Relaxed structures from a DFT study of SiH2I2 adsorbed on Ru/Si-terminated CsCl-type RuSi(110)

They can include metastable forms and reference structures, such as a clean host or a free molecule. Learned potentials proposed many of the starting structures, and made any amorphous part.

A slab (H2I2Ru32Si33), relaxed in rev-vdW-DF2 with the first 32 atoms held:
69
Lattice="10.1525 0 0 -3.3842 9.5719 0 0 0 25" pbc="T T F"
Ru 0.846 1.196 6
Si 3.384 1.196 6
Ru 5.922 1.196 6
Si 8.46 1.196 6
Si 0 3.59 6
Ru 2.538 3.59 6
Si 5.076 3.59 6
Ru 7.614 3.59 6
Ru -0.846 5.982 6
Si 1.692 5.982 6
Ru 4.23 5.982 6
Si 6.768 5.982 6
Si -1.692 8.375 6
Ru 0.846 8.375 6
Si 3.384 8.375 6
Ru 5.922 8.375 6
Si 0 0 8.072
Ru 2.538 0 8.072
Si 5.076 0 8.072
Ru 7.614 0 8.072
Ru -0.846 2.393 8.072
Si 1.692 2.393 8.072
Ru 4.23 2.393 8.072
Si 6.768 2.393 8.072
Si -1.692 4.786 8.072
Ru 0.846 4.786 8.072
Si 3.384 4.786 8.072
Ru 5.922 4.786 8.072
Ru -2.538 7.179 8.072
Si 0 7.179 8.072
Ru 2.538 7.179 8.072
Si 5.076 7.179 8.072
Ru 0.804 1.227 10.139
Ru 5.923 1.2 10.083
Ru 2.496 3.619 10.138
Ru 7.656 3.561 10.137
Ru -0.803 5.952 10.14
Ru 4.229 5.979 10.083
Ru 0.842 8.374 10.083
Ru 5.926 8.377 10.083
Si 3.396 1.188 10.183
Si 8.44 1.168 10.16
Si -0.001 3.589 10.165
Si 5.076 3.59 10.175
Si 1.713 6.012 10.159
Si 6.757 5.991 10.183
Si -1.692 8.376 10.176
Si 3.384 8.376 10.166
Ru 4.259 2.399 12.12
Ru 5.894 4.78 12.12
Ru -2.541 7.207 12.122
Ru 2.542 7.186 12.109
Ru -0.844 9.545 12.122
Ru 4.226 9.564 12.109
Si 1.769 2.34 12.204
Si 8.383 4.839 12.204
Si 5.067 0.006 12.272
Si 6.765 2.397 12.279
Ru 9.301 2.392 12.312
Ru 0.852 4.786 12.318
Si 3.389 4.781 12.279
Si -0.006 7.181 12.279
Si 5.085 7.173 12.272
Si -3.379 9.57 12.279
H 9.104 2.116 13.958
H 1.066 5.077 13.955
Si 0.003 3.591 14.226
I 1.599 2.455 15.778
I -1.594 4.729 15.775

A slab (H2I2Ru32Si33), relaxed in rev-vdW-DF2 with the first 32 atoms held:
69
Lattice="10.1525 0 0 -3.3842 9.5719 0 0 0 25" pbc="T T F"
Ru 0.846 1.196 6
Si 3.384 1.196 6
Ru 5.922 1.196 6
Si 8.46 1.196 6
Si 0 3.59 6
Ru 2.538 3.59 6
Si 5.076 3.59 6
Ru 7.614 3.59 6
Ru -0.846 5.982 6
Si 1.692 5.982 6
Ru 4.23 5.982 6
Si 6.768 5.982 6
Si -1.692 8.375 6
Ru 0.846 8.375 6
Si 3.384 8.375 6
Ru 5.922 8.375 6
Si 0 0 8.072
Ru 2.538 0 8.072
Si 5.076 0 8.072
Ru 7.614 0 8.072
Ru -0.846 2.393 8.072
Si 1.692 2.393 8.072
Ru 4.23 2.393 8.072
Si 6.768 2.393 8.072
Si -1.692 4.786 8.072
Ru 0.846 4.786 8.072
Si 3.384 4.786 8.072
Ru 5.922 4.786 8.072
Ru -2.538 7.179 8.072
Si 0 7.179 8.072
Ru 2.538 7.179 8.072
Si 5.076 7.179 8.072
Ru 0.85 1.192 10.085
Ru 5.949 1.174 10.117
Ru 2.543 3.588 10.085
Ru 7.61 3.591 10.086
Ru -0.848 5.986 10.086
Ru 4.202 6.006 10.122
Ru 0.876 8.358 10.117
Ru 5.891 8.394 10.122
Si 3.381 1.198 10.184
Si 8.465 1.204 10.19
Si 0.001 3.589 10.16
Si 5.078 3.59 10.177
Si 1.687 5.976 10.19
Si 6.77 5.981 10.186
Si -1.692 8.374 10.177
Si 3.385 8.375 10.224
Ru -0.83 2.411 12.112
Ru 4.238 2.392 12.125
Ru 0.835 4.765 12.112
Ru 5.915 4.786 12.126
Ru -2.54 7.186 12.126
Ru -0.843 9.565 12.125
Si 0.046 0.014 12.218
Si 5.061 0.011 12.219
Ru 7.621 0.022 12.226
Si 6.765 2.436 12.221
Si 3.386 4.738 12.218
Si -0.042 7.168 12.221
Ru 2.519 7.166 12.226
Si 5.091 7.168 12.236
Si 1.701 2.387 12.292
Si 8.452 4.792 12.294
I 8.005 0.398 15.003
I 2.294 6.678 15.003
H 4.762 0.222 15.346
Si 2.509 8.995 15.888
H 2.574 8.948 17.374
